Relaxed crystal structures

YSeF (Cmcm), relaxed in HSE06:
{"group": "Cmcm", "cell": {"a": 5.599, "b": 11.581, "c": 4.083}, "sites": [["Y", "4c", 0, 0.1449, 0.25], ["Se", "4c", 0, 0.6719, 0.25], ["F", "4c", 0, 0.9429, 0.25]]}

Na3SeF (Pm-3m), relaxed in HSE06:
{"group": "Pm-3m", "cell": {"a": 4.498}, "sites": [["Na", "3c", 0, 0.5, 0.5], ["Se", "1a", 0, 0, 0], ["F", "1b", 0.5, 0.5, 0.5]]}

LaSeF (P63/mmc), relaxed in HSE06:
{"group": "P6_3/mmc", "cell": {"a": 4.214, "c": 8.234}, "sites": [["La", "2c", "1/3", "2/3", 0.25], ["F", "2d", "1/3", "2/3", 0.75], ["Se", "2a", 0, 0, 0]]}

Sr2SeF2 (P-3m1), relaxed in HSE06:
{"group": "P-3m1", "cell": {"a": 4.247, "c": 7.064}, "sites": [["Sr", "2d", "1/3", "2/3", 0.2647], ["F", "2d", "1/3", "2/3", 0.6157], ["Se", "1a", 0, 0, 0]]}

K3SeF (Pnma), relaxed in HSE06:
{"group": "Pnma", "cell": {"a": 7.329, "b": 10.32, "c": 7.278}, "sites": [["F", "4b", 0, 0, 0.5], ["Se", "4c", 0.0338, 0.25, 0.9945], ["K", "4c", 0.4924, 0.25, 0.0523], ["K", "8d", 0.2867, 0.0287, 0.7132]]}

AcSeF (P4/nmm), relaxed in HSE06:
{"group": "P4/nmm", "origin": 2, "cell": {"a": 4.311, "c": 7.279}, "sites": [["Ac", "2c", 0.25, 0.25, 0.2197], ["Se", "2c", 0.25, 0.25, 0.6551], ["F", "2a", 0.75, 0.25, 0]]}

Mg2SeF2 (I41/amd), relaxed in HSE06:
{"group": "I4_1/amd", "origin": 1, "cell": {"a": 4.086, "c": 21.69}, "sites": [["Se", "4a", 0, 0, 0], ["Mg", "8e", 0, 0, 0.3189], ["F", "8e", 0, 0, 0.4092]]}

Be5Se3F10 (R-3), relaxed in HSE06:
{"group": "R-3", "cell": {"a": 9.307, "c": 22.514}, "sites": [["Be", "6c", 0, 0, 0.1137], ["Be", "6c", 0, 0, 0.2512], ["Be", "18f", 0.3043, 0.1649, 0.0375], ["F", "6c", 0, 0, 0.1822], ["F", "18f", 0.4857, 0.2637, 0.0598], ["F", "18f", 0.1808, 0.078, 0.0897], ["F", "18f", 0.2845, 0.0272, -0.0064], ["Se", "18f", 0.2468, 0.1845, 0.5233]]}
